Relaxed structures from a DFT study of gaseous XeF2; name: xenon difluoride

They can include metastable forms and fragments. An ion may have rearranged or come apart. Learned potentials proposed many of the starting structures.

The neutral form of XeF2 (2 F and 1 Xe atoms, singlet), relaxed in ωB97X-D3(BJ):
3
pbc="F F F"
Xe 0 0 0
F -1.174 1.536 0.409
F 1.174 -1.536 -0.409

The cation of XeF2 (2 F and 1 Xe atoms, charge +1, doublet), relaxed in ωB97X-D3(BJ):
3
pbc="F F F"
Xe 0.183 0.077 0.235
F -1.193 1.398 0.268
F 1.01 -1.475 -0.502

The anion of XeF2 (2 F and 1 Xe atoms, charge -1, doublet), relaxed in ωB97X-D3(BJ):
3
pbc="F F F"
Xe 0 -0.001 0
F 1.697 -1.105 -1.343
F -1.697 1.106 1.343
